Relaxed structures: Nb4MoSi3

One point defect at a time was put into Nb4MoSi3: Mo vacancy; Nb-on-Mo antisite. The perfect cell has 32 atoms. Its lattice was held, and the atoms relaxed.

Nb4MoSi3 (C2/c), relaxed in r2SCAN+SOC:
{"group": "C2/c", "cell": {"a": 11.163, "b": 9.964, "c": 5.031, "beta": 116.79}, "sites": [["Mo", "4e", 0, 0.4999, 0.25], ["Nb", "8f", 0.0787, 0.2198, 0.5787], ["Nb", "8f", 0.2198, 0.0788, 0.2199], ["Si", "4e", 0, 0, 0.75], ["Si", "8f", 0.161, 0.3391, 0.1609]]}

A neutral Mo vacancy in Nb4MoSi3 (C2/c), 32-atom cell, relaxed in r2SCAN:
{"group": "C2", "cell": {"a": 11.162, "b": 9.963, "c": 10.063, "beta": 116.79}, "sites": [["Mo", "2a", 0, 0.4998, 0], ["Mo", "4c", 0.0007, 0.4997, 0.7426], ["Nb", "4c", 0.0792, 0.7811, 0.9145], ["Nb", "4c", 0.08, 0.2191, 0.1659], ["Nb", "4c", 0.0801, 0.2174, 0.6661], ["Nb", "4c", 0.0809, 0.7827, 0.4142], ["Nb", "4c", 0.2173, 0.9201, 0.233], ["Nb", "4c", 0.2174, 0.0811, 0.4844], ["Nb", "4c", 0.2188, 0.9197, 0.7337], ["Nb", "4c", 0.2189, 0.079, 0.9849], ["Si", "2a", 0, 0.0004, 0], ["Si", "2b", 0, 0.9998, 0.5], ["Si", "4c", 0.001, 0.9999, 0.7507], ["Si", "4c", 0.1536, 0.3467, 0.4591], ["Si", "4c", 0.1545, 0.655, 0.695], ["Si", "4c", 0.1585, 0.6581, 0.2062], ["Si", "4c", 0.1593, 0.3403, 0.9537]]}

A neutral Mo vacancy in Nb4MoSi3 (C2/c), 32-atom cell, relaxed in PBEsol:
{"group": "C2", "cell": {"a": 11.097, "b": 9.904, "c": 10.008, "beta": 116.8}, "sites": [["Mo", "2a", 0, 0.4997, 0], ["Mo", "4c", 0.0007, 0.4998, 0.7425], ["Nb", "4c", 0.0791, 0.7803, 0.9143], ["Nb", "4c", 0.0801, 0.218, 0.6663], ["Nb", "4c", 0.0802, 0.2197, 0.166], ["Nb", "4c", 0.0813, 0.7823, 0.4142], ["Nb", "4c", 0.2177, 0.0815, 0.4847], ["Nb", "4c", 0.2179, 0.9201, 0.2331], ["Nb", "4c", 0.2194, 0.9196, 0.7339], ["Nb", "4c", 0.2198, 0.0788, 0.9855], ["Si", "2a", 0, 0.0005, 0], ["Si", "2b", 0, 0.9997, 0.5], ["Si", "4c", 0.001, 0.9999, 0.7507], ["Si", "4c", 0.1535, 0.3471, 0.461], ["Si", "4c", 0.1542, 0.6549, 0.6932], ["Si", "4c", 0.159, 0.6584, 0.2062], ["Si", "4c", 0.1596, 0.3397, 0.954]]}

A neutral Mo vacancy in Nb4MoSi3 (C2/c), 32-atom cell, relaxed in r2SCAN+SOC:
{"group": "C2", "cell": {"a": 11.163, "b": 9.964, "c": 10.062, "beta": 116.79}, "sites": [["Mo", "2b", 0, 0.4998, 0.5], ["Mo", "4c", 0.0007, 0.4997, 0.2425], ["Nb", "4c", 0.0792, 0.7811, 0.4145], ["Nb", "4c", 0.08, 0.2191, 0.6659], ["Nb", "4c", 0.0801, 0.2174, 0.1661], ["Nb", "4c", 0.0809, 0.7827, 0.9142], ["Nb", "4c", 0.2173, 0.9201, 0.733], ["Nb", "4c", 0.2174, 0.0811, 0.9844], ["Nb", "4c", 0.2188, 0.9197, 0.2337], ["Nb", "4c", 0.2188, 0.079, 0.4848], ["Si", "2a", 0, 0.9998, 0], ["Si", "2b", 0, 0.0004, 0.5], ["Si", "4c", 0.001, 0.9999, 0.2507], ["Si", "4c", 0.1536, 0.3467, 0.9592], ["Si", "4c", 0.1545, 0.655, 0.195], ["Si", "4c", 0.1585, 0.6581, 0.7062], ["Si", "4c", 0.1593, 0.3403, 0.4537]]}

A neutral Nb-on-Mo antisite in Nb4MoSi3 (C2/c), 32-atom cell, relaxed in r2SCAN:
32
Lattice="-4.9816 4.9816 2.5157 4.9816 4.9816 2.5157 0 0 -10.0629" pbc="T T T"
Si -1.624 3.363 -7.58
Nb 0.769 2.187 -7.547
Nb 2.792 4.211 -7.548
Nb -0.001 4.982 -6.289
Si 4.978 4.982 -6.289
Nb -0.778 2.183 -5.03
Si 1.616 3.36 -5.004
Nb -2.797 4.202 -5.036
Nb 2.792 5.752 -5.031
Si -1.624 6.6 -4.999
Nb 0.769 7.776 -5.032
Mo 0 4.983 -3.757
Nb 0.786 2.19 -2.51
Si -1.603 3.374 -2.515
Nb 2.794 4.197 -2.512
Nb -2.789 5.757 -2.515
Si 1.61 6.586 -2.519
Nb -0.778 7.768 -2.512
Si 0 0.003 -1.262
Si -4.978 4.982 -1.258
Mo 0.002 4.982 -1.258
Si 0 9.96 -1.254
Nb -0.778 2.195 -0.004
Si 1.61 3.377 0.003
Nb -2.789 4.206 -0.001
Nb 2.794 5.767 -0.004
Si -1.603 6.589 -0.001
Nb 0.786 7.773 -0.005
Mo 0 4.98 1.241
Nb -2.797 5.761 2.521
Si 1.616 6.603 2.488
Nb -0.778 7.78 2.514

A neutral Nb-on-Mo antisite in Nb4MoSi3 (C2/c), 32-atom cell, relaxed in PBEsol:
32
Lattice="-4.9522 4.9522 2.502 4.9522 4.9522 2.502 0 0.0001 -10.0082" pbc="T T T"
Nb 0.764 2.181 -7.506
Si -1.618 3.34 -7.536
Nb 2.77 4.186 -7.507
Nb -0.001 4.952 -6.255
Si 4.949 4.952 -6.255
Nb -0.773 2.176 -5.002
Si 1.611 3.336 -4.979
Nb -2.775 4.178 -5.008
Nb 2.77 5.719 -5.004
Si -1.618 6.565 -4.974
Nb 0.764 7.724 -5.005
Mo 0 4.954 -3.739
Nb 0.78 2.183 -2.497
Si -1.598 3.349 -2.501
Nb 2.772 4.174 -2.499
Nb -2.767 5.722 -2.5
Si 1.605 6.552 -2.506
Nb -0.772 7.717 -2.498
Si 0 0.003 -1.255
Si -4.949 4.952 -1.251
Mo 0.002 4.952 -1.251
Si 0 9.902 -1.247
Nb -0.772 2.187 -0.004
Si 1.605 3.353 0.004
Nb -2.767 4.182 -0.002
Nb 2.772 5.731 -0.004
Si -1.598 6.555 -0.001
Nb 0.78 7.722 -0.005
Mo 0 4.951 1.237
Nb -2.775 5.727 2.506
Si 1.611 6.568 2.476
Nb -0.773 7.728 2.5

A neutral Nb-on-Mo antisite in Nb4MoSi3 (C2/c), 32-atom cell, relaxed in r2SCAN+SOC:
32
Lattice="-4.9822 4.9822 2.5156 4.9822 4.9822 2.5156 0 0 -10.0624" pbc="T T T"
Si -1.624 3.364 -7.579
Nb 0.769 2.187 -7.546
Nb 2.792 4.212 -7.547
Nb -0.001 4.982 -6.289
Si 4.978 4.982 -6.289
Nb -0.778 2.183 -5.03
Si 1.616 3.36 -5.004
Nb -2.797 4.203 -5.036
Nb 2.792 5.753 -5.031
Si -1.624 6.601 -4.999
Nb 0.769 7.777 -5.032
Mo 0 4.984 -3.757
Nb 0.786 2.19 -2.51
Si -1.603 3.374 -2.514
Nb 2.794 4.197 -2.512
Nb -2.79 5.758 -2.514
Si 1.611 6.587 -2.519
Nb -0.778 7.769 -2.512
Si 0 0.003 -1.262
Si -4.979 4.982 -1.258
Mo 0.003 4.982 -1.258
Si 0 9.961 -1.254
Nb -0.778 2.195 -0.004
Si 1.611 3.378 0.003
Nb -2.79 4.207 -0.001
Nb 2.794 5.767 -0.004
Si -1.603 6.59 -0.001
Nb 0.786 7.774 -0.005
Mo 0 4.981 1.241
Nb -2.797 5.762 2.52
Si 1.616 6.604 2.488
Nb -0.778 7.781 2.514
